Relaxed structures: Pm-3m TiIr3(110) on F-43m GaAs(110)

1 cell of TiIr3(110) on 1 of GaAs(110), with [001] along [1-10]; the film is strained by +4.0% and +4.0% in the plane and −1.7% along its normal. The learned potential PET-MAD placed the film on the substrate, for up to three pairs of terminations. DFT then relaxed up to 6 Å on each side of the interface, with the rest of the substrate held and the rest of the film rigid, and the same atoms of each slab alone.

The interface (12 As, 12 Ga, 15 Ir and 5 Ti atoms), relaxed in r2SCAN+rVV10:
44
Lattice="3.9949 0 0 0 5.6497 0 0 0 50.4" pbc="T T F"
As 3.987 1.229 7.315
Ga 1.99 2.421 7.985
Ga 3.994 0.015 9.469
As 1.995 4.246 9.569
As 3.994 1.387 11.535
Ga 1.997 2.811 11.566
Ga 0 0 13.548
As 1.998 4.237 13.548
As 0 1.412 15.545
Ga 1.998 2.825 15.545
Ga 0 0 17.543
As 1.998 4.237 17.543
As 0 1.412 19.54
Ga 1.998 2.825 19.54
Ga 0 0 21.538
As 1.998 4.237 21.538
As 0 1.412 23.535
Ga 1.998 2.825 23.535
As 1.998 4.27 25.496
Ga 0 0.017 25.561
Ga 1.998 2.738 27.354
As 0 1.356 27.618
As 1.999 3.855 29.586
Ga 3.993 0.945 30.151
Ir 1.995 2.353 31.336
Ir 1.995 5.384 31.309
Ir 3.992 1.073 32.727
Ti 3.993 3.873 32.694
Ir 1.995 2.531 33.969
Ir 1.995 5.248 33.961
Ti 3.993 1.06 35.333
Ir 3.992 3.896 35.323
Ir 1.994 2.488 36.637
Ir 1.995 5.299 36.641
Ir 3.992 1.069 37.972
Ti 3.993 3.891 37.973
Ir 1.996 2.475 39.332
Ir 1.996 5.313 39.331
Ti 3.988 1.071 40.597
Ir 3.993 3.894 40.615
Ir 1.996 2.493 42.058
Ir 1.998 5.289 42.06
Ir 0.001 1.064 43.096
Ti 0.001 3.896 43.073

The strained slab of Pm-3m TiIr3(110) alone (15 Ir and 5 Ti atoms), relaxed in r2SCAN+rVV10:
20
Lattice="3.9949 0 0 0 5.6497 0 0 0 25.6" pbc="T T F"
Ir 1.992 2.559 6.982
Ir 1.991 5.203 6.982
Ir 3.989 1.055 8.189
Ti 3.989 3.881 8.205
Ir 1.991 2.439 9.522
Ir 1.991 5.321 9.523
Ti 3.989 1.055 10.869
Ir 3.989 3.88 10.87
Ir 1.99 2.474 12.178
Ir 1.992 5.285 12.182
Ir 3.989 1.055 13.512
Ti 3.989 3.877 13.514
Ir 1.992 2.461 14.873
Ir 1.992 5.299 14.872
Ti 3.985 1.057 16.138
Ir 3.99 3.88 16.156
Ir 1.993 2.478 17.599
Ir 1.995 5.275 17.601
Ir 3.993 1.05 18.637
Ti 3.993 3.882 18.614

The interface (12 As, 12 Ga, 15 Ir and 5 Ti atoms), relaxed in r2SCAN+rVV10:
44
Lattice="3.9949 0 0 0 5.6497 0 0 0 50.4" pbc="T T F"
As 3.987 1.229 7.474
Ga 1.99 2.421 8.143
Ga 3.994 0.015 9.628
As 1.995 4.246 9.728
As 3.994 1.387 11.693
Ga 1.997 2.811 11.725
Ga 0 0 13.707
As 1.998 4.237 13.707
As 0 1.412 15.704
Ga 1.998 2.825 15.704
Ga 0 0 17.702
As 1.998 4.237 17.702
As 0 1.412 19.699
Ga 1.998 2.825 19.699
Ga 0 0 21.697
As 1.998 4.237 21.697
As 0 1.412 23.694
Ga 1.998 2.825 23.694
As 1.975 4.252 25.688
Ga 3.98 5.636 25.672
Ga 2.062 2.807 27.646
As 0.011 1.384 27.654
Ga 3.192 0.599 29.852
As 2.994 3.781 29.856
Ir 1.164 5.087 31.083
Ti 1.141 2.261 31.238
Ir 3.158 0.872 32.348
Ir 3.16 3.633 32.374
Ir 1.155 2.262 33.717
Ti 1.153 5.091 33.793
Ir 3.155 0.833 35.049
Ir 3.151 3.698 35.048
Ti 1.156 2.254 36.401
Ir 1.156 5.082 36.399
Ir 3.154 0.837 37.738
Ir 3.153 3.676 37.733
Ir 1.158 2.257 39.062
Ti 1.157 5.085 39.091
Ir 3.15 0.861 40.402
Ir 3.154 3.658 40.402
Ti 1.161 2.269 41.762
Ir 1.159 5.088 41.776
Ir 3.159 0.922 42.95
Ir 3.155 3.611 42.953

The strained slab of Pm-3m TiIr3(110) alone (15 Ir and 5 Ti atoms), relaxed in r2SCAN+rVV10:
20
Lattice="3.9949 0 0 0 5.6497 0 0 0 25.6" pbc="T T F"
Ti 1.141 2.258 6.976
Ir 1.14 5.08 6.995
Ir 3.137 0.85 8.023
Ir 3.138 3.66 8.023
Ir 1.14 2.254 9.425
Ti 1.141 5.081 9.477
Ir 3.138 0.829 10.735
Ir 3.138 3.682 10.735
Ti 1.14 2.253 12.086
Ir 1.14 5.081 12.084
Ir 3.138 0.836 13.423
Ir 3.137 3.674 13.419
Ir 1.142 2.256 14.747
Ti 1.141 5.084 14.776
Ir 3.134 0.86 16.087
Ir 3.138 3.657 16.088
Ti 1.145 2.268 17.448
Ir 1.143 5.086 17.461
Ir 3.143 0.921 18.635
Ir 3.139 3.61 18.638
